Relaxed structures from a DFT study of gaseous GeH2F; name: fluorogermyl radical

They can include metastable forms and fragments. An ion may have rearranged or come apart. Learned potentials proposed many of the starting structures.

The neutral form of GeH2F (1 F, 1 Ge and 2 H atoms, doublet), relaxed in ωB97X-D3(BJ):
4
pbc="F F F"
Ge 0.098 -0.254 0.344
H -0.981 -1.028 -0.447
H 1.423 -0.081 -0.433
F -0.54 1.363 0.536

The cation of GeH2F (1 F, 1 Ge and 2 H atoms, charge +1, singlet), relaxed in ωB97X-D3(BJ):
4
pbc="F F F"
Ge 0.039 -0.099 -0.048
H -1.055 -1.117 -0.296
H 1.534 -0.105 -0.294
F -0.519 1.322 0.638

The anion of GeH2F (1 F, 1 Ge and 2 H atoms, charge -1, singlet), relaxed in ωB97X-D3(BJ):
4
pbc="F F F"
Ge -0.081 0.212 -0.638
H -0.815 -1.135 -0.116
H 1.365 -0.301 -0.119
F -0.468 1.225 0.872
